Relaxed structures from a DFT study of these cases:
- the reaction Mo(CO)6 → Mo(CO)5* + CO on amorphous HfO2 with 6.7 OH per nm²
- Mo(CO)6 adsorbed on amorphous HfO2 with 6.7 OH per nm²

They can include metastable forms and reference structures, such as a clean host or a free molecule. Learned potentials proposed many of the starting structures, and made any amorphous part.

A slab (C6H14Hf28MoO69), relaxed in r2SCAN+rVV10 with the first 49 atoms held:
118
Lattice="11.0452 0 0 -0.3012 10.8186 0 0 0 35" pbc="T T F"
H 3.936 6.808 6
O 4.146 7.474 6.655
H 0.503 1.544 7.021
H 2.618 3.776 7.006
O 1.034 0.885 7.479
O 1.971 3.436 7.627
H 6.892 8.544 7.691
O 1.544 9.102 7.87
O 9.528 8.735 8.066
Hf 3.057 7.979 8.209
H 4.377 10.627 8.22
O 2.018 6.307 8.3
O 4.565 9.685 8.312
O 6.901 8.256 8.61
Hf -0.088 9.996 8.558
O 10.165 4.413 8.75
Hf 2.333 1.742 8.914
O 4.261 1.958 8.916
Hf 1.026 4.792 8.981
H 6.879 6.044 8.958
O 9.872 0.572 9.287
O 6.962 5.309 9.578
O 7.57 2.533 9.751
Hf 8.725 8.243 9.782
O 1.72 0.124 9.932
Hf 5.617 9.168 10.042
O 1.548 3.061 10.13
Hf 8.717 4.309 10.109
O 3.958 7.954 10.117
Hf 5.618 2.347 10.356
O 9.403 6.454 10.39
O 10.53 9.066 10.431
O 5.564 0.263 10.567
Hf 8.797 1.012 10.78
O 7.66 9.826 10.836
O 0.983 5.385 10.872
O 5.046 4.194 10.951
O 6.887 7.56 10.973
O 9.74 2.813 11.216
Hf 6.206 5.764 11.69
O 1.466 8.172 11.661
Hf 0.732 10.249 11.7
Hf -0.152 6.857 11.828
Hf 0.517 3.438 11.92
O 7.726 4.499 11.956
O 4.279 2.08 12.061
O 6.846 1.814 12.203
Hf 3.387 7.977 12.179
O 5.192 9.052 12.168
O 9.961 0.161 12.259
O 0.986 1.473 12.335
O 4.175 6.113 12.329
Hf 5.149 0.3 12.632
O 10.294 5.042 12.591
O 2.799 10.174 12.55
Hf 7.385 8.696 12.744
Hf 4.027 4.006 12.763
O 9.406 8.093 12.792
O 2.095 3.869 13.159
O 6.733 6.884 13.468
O 6.686 10.457 13.486
Hf 7.48 3.126 13.61
O 5.77 4.237 13.615
O 0.451 9.902 13.732
O 0.389 6.873 13.919
Hf 10.793 1.065 13.984
O 8.861 1.723 14.243
O -0.063 3.155 14.195
O 3.018 8.109 14.242
O 4.426 0.173 14.526
Hf 10.222 5.146 14.576
O 8.278 4.693 14.802
Hf 10.156 8.592 14.757
O 7.944 8.765 14.836
Hf 2.251 10.082 14.762
H 5.795 4.857 14.939
O 3.204 5.193 15.02
Hf 7.916 0.132 15.131
O 1.57 1.223 15.08
O 6.575 1.864 15.11
Hf 1.861 3.324 15.162
O 3.9 2.853 15.327
Hf 7.414 6.689 15.376
Hf 1.931 6.797 15.374
O 9.632 10.528 15.397
O 9.453 6.829 15.607
O 0.748 5.049 15.809
O 5.88 5.3 15.856
O 0.994 8.618 15.868
Hf 4.937 1.318 16.098
O 3.155 10.64 16.7
O 6.272 10.691 16.719
Hf 4.182 4.658 16.812
O 6.621 7.651 16.947
O 10.158 2.636 17.011
H 6.166 9.754 16.981
O 2.953 6.449 17.172
O 2.328 3.593 17.257
H 6.032 7.145 17.527
H 2.634 10.62 17.506
O 5.029 2.791 17.627
H 1.659 4.193 17.608
C 10.095 1.93 17.909
O 9.385 8.846 17.935
H 3.161 6.909 17.989
H 5.385 2.747 18.516
O 4.899 5.523 18.5
C 9.46 9.837 18.489
H 5.627 5.17 19.014
O 2.089 0.309 19.413
C 0.959 0.475 19.483
Mo 9.98 0.761 19.581
C 7.954 1.09 19.641
O 6.836 1.326 19.69
C 10.278 2.445 20.709
O 10.452 3.382 21.338
C 9.565 10.467 21.31
O 9.504 9.859 22.273

A slab (C6H14Hf28MoO69), relaxed in r2SCAN+rVV10 with the first 49 atoms held:
118
Lattice="11.0452 0 0 -0.3012 10.8186 0 0 0 35" pbc="T T F"
H 3.936 6.808 6
O 4.146 7.474 6.655
H 0.503 1.544 7.021
H 2.618 3.776 7.006
O 1.034 0.885 7.479
O 1.971 3.436 7.627
H 6.892 8.544 7.691
O 1.544 9.102 7.87
O 9.528 8.735 8.066
Hf 3.057 7.979 8.209
H 4.377 10.627 8.22
O 2.018 6.307 8.3
O 4.565 9.685 8.312
O 6.901 8.256 8.61
Hf -0.088 9.996 8.558
O 10.165 4.413 8.75
Hf 2.333 1.742 8.914
O 4.261 1.958 8.916
Hf 1.026 4.792 8.981
H 6.879 6.044 8.958
O 9.872 0.572 9.287
O 6.962 5.309 9.578
O 7.57 2.533 9.751
Hf 8.725 8.243 9.782
O 1.72 0.124 9.932
Hf 5.617 9.168 10.042
O 1.548 3.061 10.13
Hf 8.717 4.309 10.109
O 3.958 7.954 10.117
Hf 5.618 2.347 10.356
O 9.403 6.454 10.39
O 10.53 9.066 10.431
O 5.564 0.263 10.567
Hf 8.797 1.012 10.78
O 7.66 9.826 10.836
O 0.983 5.385 10.872
O 5.046 4.194 10.951
O 6.887 7.56 10.973
O 9.74 2.813 11.216
Hf 6.206 5.764 11.69
O 1.466 8.172 11.661
Hf 0.732 10.249 11.7
Hf -0.152 6.857 11.828
Hf 0.517 3.438 11.92
O 7.726 4.499 11.956
O 4.279 2.08 12.061
O 6.846 1.814 12.203
Hf 3.387 7.977 12.179
O 5.192 9.052 12.168
O 9.978 0.156 12.244
O 0.989 1.482 12.343
O 4.172 6.113 12.327
Hf 5.161 0.301 12.637
O 10.298 5.036 12.594
O 2.799 10.173 12.55
Hf 4.024 4.006 12.762
O 9.405 8.09 12.793
Hf 7.38 8.7 12.752
O 2.087 3.869 13.165
O 6.734 6.885 13.471
O 6.687 10.457 13.507
Hf 7.478 3.123 13.61
O 5.767 4.243 13.609
O 0.455 9.902 13.728
O 0.392 6.868 13.917
Hf 10.791 1.06 13.98
O 8.856 1.709 14.201
O -0.076 3.151 14.241
O 3.02 8.108 14.244
O 4.42 0.168 14.527
Hf 10.224 5.15 14.579
Hf 10.158 8.589 14.75
O 8.283 4.689 14.814
O 7.943 8.762 14.845
Hf 2.249 10.083 14.76
H 5.793 4.867 14.926
O 3.2 5.194 15.018
O 1.567 1.226 15.083
O 6.562 1.868 15.096
Hf 7.925 0.144 15.159
Hf 1.863 3.325 15.165
O 3.899 2.856 15.33
Hf 7.42 6.693 15.381
Hf 1.932 6.801 15.375
O 9.639 10.515 15.38
O 9.46 6.833 15.622
O 0.742 5.048 15.822
O 5.88 5.306 15.847
O 0.992 8.615 15.862
Hf 4.933 1.312 16.094
O 3.12 10.664 16.707
O 6.212 10.663 16.692
Hf 4.191 4.66 16.806
O 6.649 7.632 16.973
H 6.109 9.727 16.95
O 8.763 1.686 17.065
O 2.966 6.454 17.164
O 2.325 3.617 17.264
H 2.531 10.717 17.464
O 5.038 2.788 17.631
H 1.682 4.273 17.561
H 6.065 7.124 17.556
H 3.157 6.905 17.991
C 9.248 2.009 18.052
H 5.376 2.806 18.528
O 4.895 5.505 18.507
O -0.008 5.376 18.885
O 1.685 1.048 19.115
H 5.584 5.138 19.064
C 10.66 4.352 19.214
C 0.732 1.61 19.387
Mo 9.98 2.518 19.87
C 8.136 3.319 20.207
O 7.07 3.726 20.313
C 9.305 0.707 20.569
O 8.616 10.523 20.947
C 10.64 2.993 21.772
O -0.05 3.251 22.824

A slab (C6H14Hf28MoO69), relaxed in r2SCAN+rVV10 with the first 49 atoms held:
118
Lattice="11.0452 0 0 -0.3012 10.8186 0 0 0 35" pbc="T T F"
H 3.936 6.808 6
O 4.146 7.474 6.655
H 0.503 1.544 7.021
H 2.618 3.776 7.006
O 1.034 0.885 7.479
O 1.971 3.436 7.627
H 6.892 8.544 7.691
O 1.544 9.102 7.87
O 9.528 8.735 8.066
Hf 3.057 7.979 8.209
H 4.377 10.627 8.22
O 2.018 6.307 8.3
O 4.565 9.685 8.312
O 6.901 8.256 8.61
Hf -0.088 9.996 8.558
O 10.165 4.413 8.75
Hf 2.333 1.742 8.914
O 4.261 1.958 8.916
Hf 1.026 4.792 8.981
H 6.879 6.044 8.958
O 9.872 0.572 9.287
O 6.962 5.309 9.578
O 7.57 2.533 9.751
Hf 8.725 8.243 9.782
O 1.72 0.124 9.932
Hf 5.617 9.168 10.042
O 1.548 3.061 10.13
Hf 8.717 4.309 10.109
O 3.958 7.954 10.117
Hf 5.618 2.347 10.356
O 9.403 6.454 10.39
O 10.53 9.066 10.431
O 5.564 0.263 10.567
Hf 8.797 1.012 10.78
O 7.66 9.826 10.836
O 0.983 5.385 10.872
O 5.046 4.194 10.951
O 6.887 7.56 10.973
O 9.74 2.813 11.216
Hf 6.206 5.764 11.69
O 1.466 8.172 11.661
Hf 0.732 10.249 11.7
Hf -0.152 6.857 11.828
Hf 0.517 3.438 11.92
O 7.726 4.499 11.956
O 4.279 2.08 12.061
O 6.846 1.814 12.203
Hf 3.387 7.977 12.179
O 5.192 9.052 12.168
O 9.977 0.156 12.245
O 0.989 1.482 12.343
O 4.172 6.113 12.327
O 2.8 10.173 12.55
Hf 5.159 0.301 12.637
O 10.298 5.035 12.594
Hf 4.023 4.007 12.76
O 9.404 8.09 12.793
Hf 7.379 8.7 12.752
O 2.087 3.866 13.166
O 6.733 6.885 13.471
O 6.686 10.457 13.507
Hf 7.477 3.122 13.61
O 5.765 4.24 13.61
O 0.455 9.902 13.728
O 0.392 6.868 13.917
Hf 10.791 1.06 13.98
O 8.856 1.709 14.203
O -0.076 3.151 14.241
O 3.02 8.108 14.244
O 4.418 0.17 14.527
Hf 10.223 5.149 14.578
Hf 10.158 8.589 14.75
O 8.282 4.689 14.813
O 7.943 8.761 14.844
Hf 2.248 10.082 14.761
H 5.793 4.866 14.929
O 3.2 5.192 15.017
O 1.566 1.225 15.083
O 6.562 1.867 15.099
Hf 7.924 0.143 15.16
Hf 1.863 3.325 15.167
O 3.898 2.855 15.339
Hf 7.419 6.693 15.38
Hf 1.933 6.8 15.374
O 9.639 10.514 15.38
O 9.459 6.832 15.622
O 0.742 5.049 15.821
O 5.88 5.306 15.849
O 0.992 8.615 15.861
Hf 4.933 1.31 16.097
O 3.12 10.661 16.708
O 6.212 10.659 16.693
Hf 4.19 4.657 16.807
H 6.11 9.722 16.948
O 6.643 7.635 16.968
O 8.772 1.676 17.076
O 2.966 6.454 17.163
O 2.323 3.62 17.265
H 2.532 10.711 17.467
O 5.039 2.786 17.635
H 1.68 4.277 17.561
H 6.06 7.126 17.552
H 3.158 6.904 17.989
C 9.253 2.006 18.062
H 5.385 2.805 18.528
O 4.891 5.503 18.509
O -0.056 5.404 18.845
O 1.706 1.105 19.131
H 5.575 5.136 19.071
C 10.63 4.379 19.191
C 0.744 1.654 19.398
Mo 9.98 2.544 19.875
C 8.126 3.325 20.204
O 7.056 3.723 20.306
C 9.339 0.738 20.619
O 8.675 10.56 21.037
C 10.637 3.054 21.769
O -0.063 3.327 22.82

A slab (C6H14Hf28MoO69), relaxed in r2SCAN+rVV10 with the first 49 atoms held:
118
Lattice="11.0452 0 0 -0.3012 10.8186 0 0 0 35" pbc="T T F"
H 3.936 6.808 6
O 4.146 7.474 6.655
H 0.503 1.544 7.021
H 2.618 3.776 7.006
O 1.034 0.885 7.479
O 1.971 3.436 7.627
H 6.892 8.544 7.691
O 1.544 9.102 7.87
O 9.528 8.735 8.066
Hf 3.057 7.979 8.209
H 4.377 10.627 8.22
O 2.018 6.307 8.3
O 4.565 9.685 8.312
O 6.901 8.256 8.61
Hf -0.088 9.996 8.558
O 10.165 4.413 8.75
Hf 2.333 1.742 8.914
O 4.261 1.958 8.916
Hf 1.026 4.792 8.981
H 6.879 6.044 8.958
O 9.872 0.572 9.287
O 6.962 5.309 9.578
O 7.57 2.533 9.751
Hf 8.725 8.243 9.782
O 1.72 0.124 9.932
Hf 5.617 9.168 10.042
O 1.548 3.061 10.13
Hf 8.717 4.309 10.109
O 3.958 7.954 10.117
Hf 5.618 2.347 10.356
O 9.403 6.454 10.39
O 10.53 9.066 10.431
O 5.564 0.263 10.567
Hf 8.797 1.012 10.78
O 7.66 9.826 10.836
O 0.983 5.385 10.872
O 5.046 4.194 10.951
O 6.887 7.56 10.973
O 9.74 2.813 11.216
Hf 6.206 5.764 11.69
O 1.466 8.172 11.661
Hf 0.732 10.249 11.7
Hf -0.152 6.857 11.828
Hf 0.517 3.438 11.92
O 7.726 4.499 11.956
O 4.279 2.08 12.061
O 6.846 1.814 12.203
Hf 3.387 7.977 12.179
O 5.192 9.052 12.168
O 9.959 0.162 12.261
O 0.985 1.473 12.334
O 4.175 6.114 12.33
Hf 5.151 0.3 12.632
O 10.293 5.042 12.59
O 2.798 10.174 12.551
Hf 7.385 8.696 12.744
Hf 4.027 4.005 12.764
O 9.406 8.093 12.792
O 2.095 3.87 13.16
O 6.734 6.884 13.468
O 6.687 10.457 13.486
Hf 7.481 3.126 13.61
O 5.771 4.237 13.614
O 0.45 9.902 13.732
O 0.389 6.873 13.919
Hf 10.792 1.065 13.984
O 8.862 1.724 14.248
O -0.063 3.155 14.192
O 3.017 8.109 14.242
O 4.425 0.173 14.525
Hf 10.222 5.147 14.575
O 8.279 4.691 14.804
Hf 10.156 8.592 14.758
O 7.944 8.766 14.837
Hf 2.251 10.084 14.76
H 5.796 4.856 14.936
O 3.203 5.195 15.021
Hf 7.916 0.131 15.132
O 1.572 1.222 15.076
O 6.573 1.864 15.107
Hf 1.86 3.324 15.162
O 3.899 2.854 15.322
Hf 7.414 6.689 15.376
Hf 1.93 6.798 15.374
O 9.632 10.528 15.399
O 9.453 6.828 15.608
O 0.747 5.049 15.809
O 5.88 5.299 15.854
O 0.992 8.618 15.869
Hf 4.936 1.32 16.095
O 3.156 10.639 16.697
O 6.272 10.695 16.722
Hf 4.182 4.662 16.811
O 6.619 7.649 16.947
O 10.29 2.586 17.023
H 6.165 9.759 16.985
O 2.951 6.451 17.173
O 2.332 3.593 17.256
H 6.029 7.142 17.525
H 2.643 10.603 17.508
O 5.03 2.794 17.624
H 1.662 4.192 17.608
C 10.2 1.892 17.928
O 9.35 8.853 17.943
H 3.16 6.912 17.989
H 5.416 2.756 18.5
O 4.902 5.53 18.497
C 9.45 9.832 18.513
H 5.631 5.177 19.009
O 2.121 0.173 19.448
C 0.997 0.377 19.518
Mo 10.032 0.744 19.61
C 8.023 1.169 19.652
O 6.918 1.46 19.685
C 10.415 2.425 20.717
O 10.651 3.365 21.322
C 9.562 10.463 21.345
O 9.47 9.865 22.311

A slab (C6H14Hf28MoO69), relaxed in r2SCAN+rVV10 with the first 49 atoms held:
118
Lattice="11.0452 0 0 -0.3012 10.8186 0 0 0 35" pbc="T T F"
H 3.936 6.808 6
O 4.146 7.474 6.655
H 0.503 1.544 7.021
H 2.618 3.776 7.006
O 1.034 0.885 7.479
O 1.971 3.436 7.627
H 6.892 8.544 7.691
O 1.544 9.102 7.87
O 9.528 8.735 8.066
Hf 3.057 7.979 8.209
H 4.377 10.627 8.22
O 2.018 6.307 8.3
O 4.565 9.685 8.312
O 6.901 8.256 8.61
Hf -0.088 9.996 8.558
O 10.165 4.413 8.75
Hf 2.333 1.742 8.914
O 4.261 1.958 8.916
Hf 1.026 4.792 8.981
H 6.879 6.044 8.958
O 9.872 0.572 9.287
O 6.962 5.309 9.578
O 7.57 2.533 9.751
Hf 8.725 8.243 9.782
O 1.72 0.124 9.932
Hf 5.617 9.168 10.042
O 1.548 3.061 10.13
Hf 8.717 4.309 10.109
O 3.958 7.954 10.117
Hf 5.618 2.347 10.356
O 9.403 6.454 10.39
O 10.53 9.066 10.431
O 5.564 0.263 10.567
Hf 8.797 1.012 10.78
O 7.66 9.826 10.836
O 0.983 5.385 10.872
O 5.046 4.194 10.951
O 6.887 7.56 10.973
O 9.74 2.813 11.216
Hf 6.206 5.764 11.69
O 1.466 8.172 11.661
Hf 0.732 10.249 11.7
Hf -0.152 6.857 11.828
Hf 0.517 3.438 11.92
O 7.726 4.499 11.956
O 4.279 2.08 12.061
O 6.846 1.814 12.203
Hf 3.387 7.977 12.179
O 5.192 9.052 12.168
O 9.966 0.167 12.255
O 0.988 1.482 12.34
O 4.17 6.113 12.331
Hf 5.157 0.299 12.636
O 10.297 5.038 12.592
O 2.796 10.183 12.551
Hf 7.385 8.691 12.748
Hf 4.026 3.995 12.77
O 9.407 8.094 12.804
O 2.084 3.899 13.164
O 6.732 6.885 13.464
O 6.699 10.456 13.486
Hf 7.48 3.13 13.605
O 5.775 4.256 13.603
O 0.453 9.901 13.731
O 0.392 6.867 13.917
Hf 10.791 1.067 13.986
O -0.068 3.156 14.227
O 3.017 8.113 14.24
O 8.861 1.733 14.257
O 4.445 0.131 14.535
Hf 10.232 5.148 14.578
O 8.282 4.711 14.785
Hf 10.157 8.601 14.767
Hf 2.252 10.09 14.76
H 5.77 4.898 14.9
O 7.932 8.752 14.856
O 3.2 5.212 15.041
Hf 7.911 0.137 15.139
O 1.569 1.227 15.073
O 6.56 1.865 15.072
O 3.896 2.855 15.235
Hf 1.865 3.332 15.162
Hf 7.44 6.678 15.372
Hf 1.925 6.803 15.362
O 9.624 10.527 15.369
O 9.477 6.829 15.626
O 0.745 5.047 15.832
O 5.861 5.341 15.821
O 0.995 8.62 15.868
Hf 4.923 1.352 16.072
O 3.112 10.708 16.712
O 6.25 10.735 16.72
Hf 4.2 4.703 16.816
H 6.143 9.827 17.048
O 6.764 7.539 17.058
O 2.386 3.58 17.24
O 2.973 6.502 17.168
H 2.492 10.814 17.439
O 5.076 2.836 17.559
H 6.181 6.981 17.595
H 1.719 4.126 17.671
O 8.191 4.434 17.856
O 9.51 8.928 17.882
H 2.978 7.013 17.978
H 5.587 2.996 18.356
O 5.03 5.363 18.53
C 8.516 5.223 18.614
C 9.379 8.06 18.61
H 4.719 5.965 19.205
O 1.097 5.578 19.453
C 0.031 5.942 19.665
Mo 9.167 6.574 20.022
C 7.233 7.217 20.298
O 6.161 7.585 20.441
C 8.926 5.138 21.466
C 9.849 7.873 21.455
O 8.791 4.346 22.277
O 10.242 8.586 22.257

A slab (C6H14Hf28MoO69), relaxed in r2SCAN+rVV10 with the first 49 atoms held:
118
Lattice="11.0452 0 0 -0.3012 10.8186 0 0 0 35" pbc="T T F"
H 3.936 6.808 6
O 4.146 7.474 6.655
H 0.503 1.544 7.021
H 2.618 3.776 7.006
O 1.034 0.885 7.479
O 1.971 3.436 7.627
H 6.892 8.544 7.691
O 1.544 9.102 7.87
O 9.528 8.735 8.066
Hf 3.057 7.979 8.209
H 4.377 10.627 8.22
O 2.018 6.307 8.3
O 4.565 9.685 8.312
O 6.901 8.256 8.61
Hf -0.088 9.996 8.558
O 10.165 4.413 8.75
Hf 2.333 1.742 8.914
O 4.261 1.958 8.916
Hf 1.026 4.792 8.981
H 6.879 6.044 8.958
O 9.872 0.572 9.287
O 6.962 5.309 9.578
O 7.57 2.533 9.751
Hf 8.725 8.243 9.782
O 1.72 0.124 9.932
Hf 5.617 9.168 10.042
O 1.548 3.061 10.13
Hf 8.717 4.309 10.109
O 3.958 7.954 10.117
Hf 5.618 2.347 10.356
O 9.403 6.454 10.39
O 10.53 9.066 10.431
O 5.564 0.263 10.567
Hf 8.797 1.012 10.78
O 7.66 9.826 10.836
O 0.983 5.385 10.872
O 5.046 4.194 10.951
O 6.887 7.56 10.973
O 9.74 2.813 11.216
Hf 6.206 5.764 11.69
O 1.466 8.172 11.661
Hf 0.732 10.249 11.7
Hf -0.152 6.857 11.828
Hf 0.517 3.438 11.92
O 7.726 4.499 11.956
O 4.279 2.08 12.061
O 6.846 1.814 12.203
Hf 3.387 7.977 12.179
O 5.192 9.052 12.168
O 9.963 0.165 12.256
O 0.984 1.479 12.337
O 4.171 6.113 12.328
Hf 5.156 0.3 12.634
O 10.298 5.038 12.595
O 2.797 10.181 12.552
Hf 7.386 8.691 12.749
Hf 4.024 4.002 12.769
O 9.408 8.092 12.804
O 2.085 3.875 13.159
O 6.734 6.884 13.465
O 6.696 10.455 13.488
Hf 7.484 3.13 13.604
O 5.776 4.249 13.6
O 0.453 9.901 13.73
O 0.396 6.867 13.919
Hf 10.79 1.065 13.984
O -0.07 3.155 14.231
O 3.021 8.113 14.24
O 8.86 1.73 14.256
O 4.443 0.143 14.533
Hf 10.236 5.15 14.582
O 8.287 4.705 14.795
Hf 10.162 8.599 14.768
Hf 2.252 10.09 14.759
H 5.783 4.896 14.885
O 7.934 8.753 14.856
O 3.199 5.201 15.004
Hf 7.913 0.134 15.139
O 1.57 1.225 15.07
O 6.564 1.867 15.084
Hf 1.862 3.331 15.161
O 3.898 2.857 15.255
Hf 7.44 6.683 15.378
Hf 1.936 6.803 15.37
O 9.625 10.527 15.369
O 9.478 6.828 15.628
O 0.753 5.043 15.835
O 5.868 5.338 15.808
O 0.998 8.621 15.863
Hf 4.923 1.349 16.076
O 3.119 10.703 16.71
O 6.258 10.739 16.728
Hf 4.204 4.691 16.785
O 3.007 6.494 17.137
O 6.76 7.535 17.06
H 6.149 9.833 17.063
O 2.418 3.548 17.236
H 2.517 10.763 17.457
O 5.161 2.86 17.566
H 6.141 7.025 17.606
H 1.773 4.061 17.737
O 9.547 8.889 17.833
H 6.004 2.995 18.008
O 8.001 4.395 17.987
H 3.173 6.908 17.987
O 4.912 5.537 18.491
C 9.406 8.027 18.565
C 8.402 5.213 18.683
H 5.368 5.028 19.164
O 0.995 5.366 19.353
C -0.031 5.813 19.598
Mo 9.164 6.573 20.006
C 7.282 7.365 20.326
O 6.254 7.827 20.492
C 9.979 7.863 21.384
C 8.893 5.207 21.509
O 10.444 8.566 22.153
O 8.741 4.452 22.352

A slab (H14Hf28O63), relaxed in r2SCAN+rVV10 with the first 49 atoms held:
105
Lattice="11.0452 0 0 -0.3012 10.8186 0 0 0 35" pbc="T T F"
H 3.936 6.808 6
O 4.146 7.474 6.655
H 0.503 1.544 7.021
H 2.618 3.776 7.006
O 1.034 0.885 7.479
O 1.971 3.436 7.627
H 6.892 8.544 7.691
O 1.544 9.102 7.87
O 9.528 8.735 8.066
Hf 3.057 7.979 8.209
H 4.377 10.627 8.22
O 2.018 6.307 8.3
O 4.565 9.685 8.312
O 6.901 8.256 8.61
Hf -0.088 9.996 8.558
O 10.165 4.413 8.75
Hf 2.333 1.742 8.914
O 4.261 1.958 8.916
Hf 1.026 4.792 8.981
H 6.879 6.044 8.958
O 9.872 0.572 9.287
O 6.962 5.309 9.578
O 7.57 2.533 9.751
Hf 8.725 8.243 9.782
O 1.72 0.124 9.932
Hf 5.617 9.168 10.042
O 1.548 3.061 10.13
Hf 8.717 4.309 10.109
O 3.958 7.954 10.117
Hf 5.618 2.347 10.356
O 9.403 6.454 10.39
O 10.53 9.066 10.431
O 5.564 0.263 10.567
Hf 8.797 1.012 10.78
O 7.66 9.826 10.836
O 0.983 5.385 10.872
O 5.046 4.194 10.951
O 6.887 7.56 10.973
O 9.74 2.813 11.216
Hf 6.206 5.764 11.69
O 1.466 8.172 11.661
Hf 0.732 10.249 11.7
Hf -0.152 6.857 11.828
Hf 0.517 3.438 11.92
O 7.726 4.499 11.956
O 4.279 2.08 12.061
O 6.846 1.814 12.203
Hf 3.387 7.977 12.179
O 5.192 9.052 12.168
O 9.957 0.164 12.262
O 0.98 1.477 12.338
O 4.173 6.113 12.329
O 2.797 10.177 12.549
Hf 5.153 0.3 12.634
O 10.297 5.038 12.595
Hf 7.384 8.698 12.743
Hf 4.027 4.004 12.768
O 9.406 8.091 12.79
O 2.089 3.872 13.16
O 6.734 6.886 13.467
O 6.689 10.459 13.488
Hf 7.482 3.126 13.609
O 5.775 4.244 13.607
O 0.45 9.904 13.728
O 0.39 6.871 13.918
Hf 10.79 1.063 13.99
O -0.071 3.154 14.229
O 3.019 8.109 14.241
O 8.86 1.725 14.261
O 4.432 0.149 14.531
Hf 10.225 5.153 14.58
O 8.282 4.697 14.805
Hf 10.157 8.595 14.752
O 7.943 8.765 14.833
Hf 2.248 10.083 14.76
H 5.801 4.865 14.922
O 3.203 5.2 15.012
Hf 7.913 0.129 15.14
O 1.573 1.225 15.069
O 6.564 1.865 15.092
Hf 1.863 3.326 15.16
O 3.906 2.859 15.293
Hf 7.417 6.696 15.374
Hf 1.929 6.801 15.375
O 9.63 10.52 15.393
O 9.458 6.839 15.619
O 0.747 5.048 15.819
O 5.883 5.307 15.842
O 0.994 8.62 15.859
Hf 4.93 1.324 16.084
O 3.115 10.678 16.708
O 6.245 10.698 16.707
Hf 4.189 4.672 16.798
O 6.622 7.658 16.94
H 6.15 9.768 16.99
O 2.353 3.587 17.245
O 2.958 6.454 17.169
H 6.032 7.155 17.522
H 2.51 10.734 17.453
O 5.042 2.802 17.609
H 1.681 4.163 17.629
H 3.167 6.92 17.982
H 5.394 2.806 18.5
O 4.921 5.532 18.482
H 5.692 5.213 18.954

A slab (C5H14Hf28MoO68), relaxed in r2SCAN+rVV10 with the first 49 atoms held:
116
Lattice="11.0452 0 0 -0.3012 10.8186 0 0 0 35" pbc="T T F"
H 3.936 6.808 6
O 4.146 7.474 6.655
H 0.503 1.544 7.021
H 2.618 3.776 7.006
O 1.034 0.885 7.479
O 1.971 3.436 7.627
H 6.892 8.544 7.691
O 1.544 9.102 7.87
O 9.528 8.735 8.066
Hf 3.057 7.979 8.209
H 4.377 10.627 8.22
O 2.018 6.307 8.3
O 4.565 9.685 8.312
O 6.901 8.256 8.61
Hf -0.088 9.996 8.558
O 10.165 4.413 8.75
Hf 2.333 1.742 8.914
O 4.261 1.958 8.916
Hf 1.026 4.792 8.981
H 6.879 6.044 8.958
O 9.872 0.572 9.287
O 6.962 5.309 9.578
O 7.57 2.533 9.751
Hf 8.725 8.243 9.782
O 1.72 0.124 9.932
Hf 5.617 9.168 10.042
O 1.548 3.061 10.13
Hf 8.717 4.309 10.109
O 3.958 7.954 10.117
Hf 5.618 2.347 10.356
O 9.403 6.454 10.39
O 10.53 9.066 10.431
O 5.564 0.263 10.567
Hf 8.797 1.012 10.78
O 7.66 9.826 10.836
O 0.983 5.385 10.872
O 5.046 4.194 10.951
O 6.887 7.56 10.973
O 9.74 2.813 11.216
Hf 6.206 5.764 11.69
O 1.466 8.172 11.661
Hf 0.732 10.249 11.7
Hf -0.152 6.857 11.828
Hf 0.517 3.438 11.92
O 7.726 4.499 11.956
O 4.279 2.08 12.061
O 6.846 1.814 12.203
Hf 3.387 7.977 12.179
O 5.192 9.052 12.168
O 9.961 0.17 12.254
O 0.984 1.479 12.337
O 4.173 6.114 12.329
O 2.8 10.178 12.543
Hf 5.155 0.3 12.636
O 10.291 5.038 12.585
Hf 4.022 4.003 12.767
O 9.398 8.098 12.807
Hf 7.376 8.687 12.758
O 2.084 3.883 13.161
O 6.748 6.87 13.461
O 6.696 10.454 13.512
Hf 7.473 3.123 13.607
O 5.774 4.254 13.599
O 0.453 9.905 13.721
O 0.402 6.862 13.906
Hf 10.782 1.063 13.981
O -0.077 3.154 14.213
O 3.015 8.118 14.245
O 8.851 1.727 14.276
O 4.419 0.169 14.523
Hf 10.243 5.145 14.568
O 8.284 4.712 14.804
Hf 10.166 8.597 14.754
Hf 2.245 10.09 14.756
H 5.741 4.956 14.862
O 7.895 8.724 14.896
O 3.197 5.225 15.008
O 1.561 1.23 15.068
O 6.549 1.87 15.084
Hf 7.9 0.139 15.169
Hf 1.857 3.33 15.159
O 3.894 2.887 15.257
O 9.612 10.502 15.338
Hf 7.475 6.649 15.371
Hf 1.924 6.806 15.38
O 9.499 6.825 15.604
O 0.752 5.04 15.812
O 5.836 5.396 15.784
O 0.981 8.632 15.85
Hf 4.898 1.359 16.076
O 3.111 10.693 16.701
O 6.173 10.754 16.709
Hf 4.19 4.708 16.791
H 6.037 9.902 17.143
O 2.381 3.595 17.235
O 2.982 6.49 17.156
O 6.959 7.299 17.245
H 2.534 10.715 17.471
O 5.076 2.857 17.574
H 1.702 4.125 17.668
H 6.238 6.775 17.656
H 3.088 6.917 18.009
O 9.169 0.231 18.103
H 5.645 2.877 18.345
C 8.592 9.955 18.343
O 4.996 5.582 18.438
O -0.074 6.893 18.404
C 9.917 7.321 18.55
H 5.481 5.157 19.147
Mo 8.095 8.121 19.058
C 6.337 8.94 19.694
C 7.626 6.394 20.048
O 5.376 9.438 20.076
O 7.376 5.456 20.661
C 8.954 8.747 20.708
O 9.457 9.113 21.678
